Relaxed structures: P63mc BeO(11-20) on Fm-3m BaS(100)

1 cell of BeO(11-20) on 1 of BaS(100), with [1-100] along [011]; the film is strained by +3.5% and −3.0% in the plane and +0.4% along its normal. The learned potential PET-MAD placed the film on the substrate, for up to three pairs of terminations. DFT then relaxed up to 6 Å on each side of the interface, with the rest of the substrate held and the rest of the film rigid, and the same atoms of each slab alone.

The interface (6 Ba, 24 Be, 24 O and 6 S atoms), relaxed in r2SCAN+rVV10:
60
Lattice="4.517 0 0 0 4.517 0 0 0 46.08" pbc="T T F"
Ba 2.262 2.259 6.548
S 0.002 0.002 6.554
Ba 0.004 0.004 9.688
S 2.26 2.264 9.68
S 0 0 12.897
Ba 2.259 2.259 12.897
Ba 0 0 16.091
S 2.259 2.259 16.091
Ba 2.242 2.243 19.289
S 4.503 4.503 19.288
S 2.288 2.216 22.395
Ba 4.463 4.481 22.442
Be 1.846 2.555 24.666
O 0.412 1.863 24.801
O 1.898 4.153 24.792
Be 0.651 0.408 25.183
Be 2.702 0.224 26.073
O 2.656 1.914 26.051
Be 4.168 2.472 26.065
O 4.195 4.168 26.135
Be 1.923 2.476 27.426
Be 0.416 0.219 27.521
O 0.397 1.907 27.461
O 1.936 4.178 27.459
Be 2.667 0.222 28.808
O 2.657 1.911 28.797
Be 4.177 2.471 28.807
O 4.186 4.165 28.822
Be 0.413 0.218 30.156
O 0.398 1.91 30.158
Be 1.922 2.478 30.158
O 1.932 4.169 30.156
Be 2.671 0.218 31.506
O 2.657 1.91 31.508
Be 4.18 2.478 31.508
O 4.19 4.169 31.506
Be 0.413 0.218 32.856
O 0.398 1.91 32.857
Be 1.922 2.478 32.857
O 1.932 4.169 32.856
Be 2.671 0.218 34.206
O 2.657 1.91 34.207
Be 4.18 2.478 34.207
O 4.19 4.169 34.206
Be 0.413 0.218 35.556
O 0.398 1.91 35.557
Be 1.922 2.478 35.557
O 1.932 4.169 35.556
Be 2.675 0.223 36.882
O 2.655 1.912 36.898
Be 4.176 2.481 36.883
O 4.196 4.17 36.899
Be 0.426 0.215 38.288
O 0.4 1.911 38.259
Be 1.907 2.474 38.288
O 1.933 4.169 38.257
Be 2.831 0.349 39.379
Be 4.017 2.609 39.382
O 2.688 1.866 39.559
O 4.161 4.125 39.561

The strained slab of P63mc BeO(11-20) alone (24 Be and 24 O atoms), relaxed in r2SCAN+rVV10:
48
Lattice="4.517 0 0 0 4.517 0 0 0 28" pbc="T T F"
O 0.424 1.855 6.612
O 1.892 4.113 6.611
Be 0.563 0.339 6.785
Be 1.753 2.597 6.785
Be 2.674 0.203 7.878
O 2.65 1.903 7.914
Be 4.159 2.461 7.879
O 4.183 4.161 7.914
Be 0.405 0.21 9.292
O 0.389 1.904 9.279
Be 1.911 2.469 9.292
O 1.927 4.163 9.279
Be 2.662 0.209 10.622
O 2.651 1.901 10.626
Be 4.171 2.467 10.623
O 4.182 4.159 10.626
Be 0.405 0.209 11.971
O 0.39 1.901 11.973
Be 1.914 2.468 11.973
O 1.924 4.16 11.971
Be 2.663 0.209 13.321
O 2.649 1.901 13.322
Be 4.172 2.468 13.323
O 4.182 4.16 13.321
Be 0.405 0.209 14.671
O 0.39 1.901 14.672
Be 1.914 2.468 14.672
O 1.924 4.16 14.671
Be 2.663 0.209 16.021
O 2.649 1.901 16.022
Be 4.172 2.468 16.022
O 4.182 4.16 16.021
Be 0.405 0.209 17.37
O 0.39 1.901 17.372
Be 1.914 2.468 17.372
O 1.924 4.16 17.371
Be 2.667 0.214 18.697
O 2.646 1.903 18.713
Be 4.168 2.472 18.698
O 4.188 4.161 18.714
Be 0.418 0.206 20.103
O 0.392 1.902 20.075
Be 1.899 2.465 20.102
O 1.925 4.16 20.072
Be 2.823 0.34 21.194
Be 4.009 2.6 21.197
O 2.68 1.857 21.374
O 4.153 4.116 21.376
